Relaxed structures from a DFT study of one Pd atom on free-standing monolayer 1H-MoSe2 with a vacancy of one Mo and three of its Se neighbours (cut from the upper face)

They can include metastable forms and reference structures, such as a clean host or a free molecule. Learned potentials proposed many of the starting structures, and made any amorphous part.

A slab (Mo26PdSe51), relaxed in r2SCAN+rVV10:
78
Lattice="14.8664 8.5831 0 -14.8664 8.5831 0 0 0 17" pbc="T T F"
Pd -0.005 15.341 6.234
Se 0.001 13.141 7.149
Se -3.348 13.31 7.25
Se 3.348 13.308 7.249
Se -9.865 7.692 7.343
Se 9.863 7.693 7.344
Se -3.311 1.975 7.39
Se 3.307 1.973 7.39
Se -8.252 4.78 7.389
Se -4.96 4.784 7.425
Se 4.958 4.783 7.426
Se 8.25 4.781 7.39
Se -6.583 7.638 7.41
Se -3.29 7.605 7.432
Se 3.289 7.605 7.433
Se 6.581 7.637 7.411
Se -1.65 10.422 7.402
Se 1.648 10.421 7.402
Se -8.249 10.506 7.416
Se -4.957 10.467 7.388
Se 4.956 10.466 7.388
Se 8.247 10.505 7.417
Se -1.633 4.713 7.456
Se 1.631 4.713 7.456
Se -0.001 7.565 7.46
Se -13.357 7.909 7.842
Se 13.355 7.912 7.849
Mo -1.648 14.264 8.754
Mo 1.65 14.263 8.755
Mo -9.946 5.766 8.99
Mo 9.944 5.767 8.99
Mo -11.413 8.655 9.026
Mo 11.409 8.658 9.028
Mo -3.302 11.448 9.015
Mo 0 11.428 9.032
Mo 3.301 11.446 9.015
Mo -1.707 2.821 9.117
Mo 1.704 2.821 9.116
Mo -4.974 2.882 9.082
Mo 4.971 2.88 9.081
Mo -6.616 5.739 9.069
Mo -3.306 5.711 9.094
Mo -0.001 5.654 9.12
Mo 3.304 5.71 9.095
Mo 6.613 5.739 9.07
Mo -8.232 8.583 9.069
Mo -4.94 8.585 9.078
Mo -1.651 8.557 9.095
Mo 1.649 8.557 9.095
Mo 4.938 8.584 9.079
Mo 8.23 8.583 9.07
Mo -6.582 11.452 9.05
Mo 6.58 11.452 9.05
Se -0.002 1.407 10.077
Se 0 13.559 10.5
Se -3.187 13.449 10.57
Se 3.188 13.448 10.57
Se -4.985 4.78 10.741
Se 4.982 4.778 10.741
Se -9.905 7.611 10.714
Se -6.596 7.639 10.736
Se 6.594 7.638 10.737
Se 9.903 7.611 10.716
Se -8.225 10.505 10.72
Se -4.922 10.522 10.711
Se -1.652 10.521 10.702
Se 1.65 10.52 10.702
Se 4.921 10.521 10.712
Se 8.222 10.505 10.721
Se -6.545 13.379 10.681
Se 6.543 13.38 10.681
Se -1.678 4.688 10.766
Se 1.675 4.687 10.766
Se -3.304 7.623 10.754
Se -0.001 7.597 10.758
Se 3.302 7.622 10.755
Se -11.531 10.45 10.763
Se 11.527 10.454 10.764

A slab (Mo26PdSe51), relaxed in r2SCAN+rVV10:
78
Lattice="14.8664 8.5831 0 -14.8664 8.5831 0 0 0 17" pbc="T T F"
Se 0.002 13.302 6.729
Se -8.248 4.767 6.847
Se 8.252 4.767 6.847
Se -9.905 7.661 6.796
Se 9.908 7.66 6.797
Se -3.294 13.33 6.771
Se 3.298 13.331 6.771
Se -3.183 1.955 6.884
Se 3.188 1.956 6.884
Se -1.587 4.704 6.936
Se 1.592 4.704 6.936
Se -4.927 4.761 6.884
Se 4.931 4.761 6.884
Se -6.599 7.629 6.867
Se -3.281 7.607 6.897
Se 0.002 7.589 6.93
Se 3.286 7.607 6.897
Se 6.602 7.629 6.867
Se -13.287 7.729 6.862
Se 13.288 7.727 6.859
Se -8.286 10.495 6.863
Se -4.953 10.477 6.855
Se -1.637 10.468 6.872
Se 1.641 10.468 6.872
Se 4.957 10.477 6.855
Se 8.29 10.495 6.863
Pd -0.003 0.312 8.3
Mo -1.617 14.305 8.341
Mo 1.621 14.306 8.341
Mo -11.565 8.553 8.425
Mo 11.569 8.553 8.425
Mo -4.925 2.848 8.532
Mo 4.93 2.848 8.532
Mo -9.946 5.743 8.461
Mo -6.605 5.72 8.52
Mo 6.609 5.72 8.52
Mo -8.278 8.578 8.51
Mo -4.951 8.583 8.53
Mo 4.955 8.584 8.53
Mo 8.282 8.578 8.51
Mo -6.605 11.441 8.505
Mo 6.61 11.441 8.505
Mo -3.296 11.463 8.496
Mo 0.002 11.484 8.504
Mo 3.3 11.464 8.496
Mo -4.916 14.326 8.461
Mo -3.288 5.703 8.562
Mo 0.002 5.689 8.609
Mo 3.292 5.703 8.562
Mo -1.647 8.584 8.559
Mo 1.651 8.584 8.559
Mo -1.581 2.859 8.651
Mo 1.586 2.858 8.652
Se -9.981 7.612 10.14
Se 9.985 7.612 10.14
Se -6.563 13.364 10.142
Se -3.223 13.434 10.092
Se 3.227 13.435 10.092
Se 6.567 13.365 10.142
Se 0.002 13.547 10.094
Se 0.002 1.768 10.224
Se -4.965 4.748 10.191
Se 4.969 4.748 10.191
Se -6.623 7.63 10.174
Se -3.312 7.633 10.205
Se 0.002 7.642 10.233
Se 3.316 7.633 10.206
Se 6.627 7.63 10.175
Se -11.589 10.383 10.182
Se 11.593 10.384 10.182
Se -8.262 10.485 10.169
Se -4.943 10.514 10.167
Se -1.646 10.539 10.173
Se 1.65 10.539 10.173
Se 4.947 10.514 10.167
Se 8.266 10.485 10.169
Se 1.68 4.749 10.271
Se -1.676 4.75 10.271

A slab (Mo26PdSe51), relaxed in r2SCAN+rVV10:
78
Lattice="14.8664 8.5831 0 -14.8664 8.5831 0 0 0 17" pbc="T T F"
Se 3.339 1.929 6.743
Se -0.016 1.963 6.78
Se -1.692 4.846 6.811
Se 1.674 4.862 6.795
Se -9.819 7.604 6.795
Se 9.841 7.617 6.839
Se 11.52 10.508 6.785
Se -3.35 13.3 6.839
Se -0.007 13.307 6.785
Se 3.35 13.28 6.811
Se 1.692 16.172 6.778
Se -4.963 4.764 6.922
Se 4.954 4.769 6.915
Se 8.232 4.754 6.932
Se -6.587 7.623 6.936
Se -3.316 7.649 6.94
Se 6.586 7.623 6.945
Se -0.009 7.669 6.918
Se 3.307 7.652 6.936
Se -8.26 10.492 6.915
Se -4.973 10.478 6.945
Se -1.661 10.492 6.932
Se 1.643 10.488 6.922
Se 4.965 10.472 6.94
Se 8.255 10.483 6.932
Se 6.636 13.326 6.918
Se 13.316 7.69 7.019
Mo 1.622 2.905 8.324
Mo -11.541 8.536 8.324
Pd 0.306 0.175 8.404
Mo -1.638 2.901 8.353
Mo 11.518 8.562 8.394
Mo -1.693 14.279 8.394
Mo 1.692 14.3 8.353
Mo 4.903 2.832 8.528
Mo -0.006 5.703 8.513
Mo 9.927 5.733 8.544
Mo 4.935 14.311 8.512
Mo -4.923 2.841 8.553
Mo -6.603 5.714 8.589
Mo -3.297 5.713 8.566
Mo 3.283 5.712 8.556
Mo 6.588 5.712 8.594
Mo -8.279 8.573 8.555
Mo -4.961 8.581 8.61
Mo -1.659 8.592 8.594
Mo 1.646 8.593 8.589
Mo 4.95 8.581 8.61
Mo 8.265 8.568 8.582
Mo -6.626 11.434 8.594
Mo 6.611 11.436 8.594
Mo -3.315 11.459 8.582
Mo -0.002 11.484 8.553
Mo 3.299 11.456 8.566
Se -3.115 1.809 10.113
Se 3.068 1.772 10.068
Se 1.594 4.654 10.139
Se -10.04 7.639 10.139
Se 0.009 13.566 10.113
Se -4.931 4.735 10.23
Se -1.604 4.667 10.155
Se 4.907 4.717 10.22
Se 8.274 4.778 10.228
Se -6.642 7.626 10.246
Se -0.004 7.591 10.218
Se 3.282 7.603 10.246
Se 10.003 7.636 10.187
Se -8.329 10.476 10.22
Se -1.64 10.532 10.234
Se 1.634 10.53 10.23
Se 8.3 10.482 10.234
Se -3.253 13.43 10.188
Se 3.239 13.446 10.154
Se 6.571 13.369 10.218
Se -3.297 7.608 10.252
Se 6.615 7.621 10.257
Se -4.96 10.504 10.257
Se 4.939 10.509 10.252

A slab (Mo26PdSe51), relaxed in r2SCAN+rVV10:
78
Lattice="14.8664 8.5831 0 -14.8664 8.5831 0 0 0 17" pbc="T T F"
Se 0.002 13.296 6.749
Se -9.847 7.661 6.846
Se 9.85 7.66 6.846
Se -3.321 13.306 6.803
Se 3.324 13.306 6.803
Se -3.315 1.936 6.86
Se 3.319 1.935 6.86
Se -1.636 4.707 6.924
Se 1.638 4.706 6.925
Se -8.253 4.765 6.898
Se -4.953 4.766 6.922
Se 4.956 4.765 6.922
Se -6.576 7.622 6.913
Se -3.285 7.606 6.926
Se 0.001 7.573 6.942
Se 3.288 7.605 6.925
Se 6.58 7.621 6.913
Se -8.239 10.49 6.914
Se -4.946 10.464 6.9
Se -1.639 10.456 6.905
Se 1.642 10.456 6.905
Se 4.949 10.464 6.899
Se 8.243 10.489 6.914
Se -6.61 13.348 6.899
Se -13.284 7.789 7.157
Se 13.286 7.788 7.156
Pd -0.001 1.173 7.267
Mo -1.65 14.276 8.353
Mo 1.655 14.277 8.354
Mo -9.942 5.745 8.512
Mo 9.945 5.745 8.512
Mo -11.446 8.608 8.487
Mo 11.449 8.609 8.486
Mo -3.295 11.445 8.538
Mo 3.299 11.444 8.537
Mo 0.002 11.477 8.528
Mo -1.737 2.817 8.58
Mo 1.74 2.815 8.579
Mo 0.001 5.641 8.589
Mo -6.607 5.721 8.571
Mo -3.291 5.702 8.585
Mo 3.294 5.701 8.585
Mo 6.611 5.721 8.571
Mo -8.229 8.57 8.568
Mo -4.935 8.573 8.578
Mo -1.643 8.565 8.583
Mo 1.647 8.564 8.582
Mo 4.938 8.573 8.578
Mo 8.233 8.57 8.568
Mo -9.896 11.433 8.57
Mo -6.581 11.438 8.558
Mo 6.584 11.438 8.557
Mo 9.899 11.434 8.569
Se 0 1.431 9.655
Se -3.221 13.424 10.128
Se 3.225 13.423 10.128
Se 0.002 13.559 10.101
Se -4.965 4.755 10.229
Se 4.968 4.755 10.229
Se -9.921 7.607 10.205
Se -6.592 7.621 10.236
Se -3.29 7.616 10.244
Se 0.002 7.584 10.234
Se 3.293 7.615 10.244
Se 6.595 7.621 10.236
Se 9.925 7.608 10.205
Se -11.536 10.407 10.242
Se 11.539 10.408 10.242
Se -8.229 10.488 10.221
Se -4.924 10.502 10.22
Se -1.632 10.519 10.203
Se 1.637 10.519 10.203
Se 4.928 10.502 10.219
Se 8.233 10.489 10.22
Se -6.558 13.363 10.193
Se 6.562 13.362 10.193
Se -1.665 4.687 10.251
Se 1.667 4.685 10.251
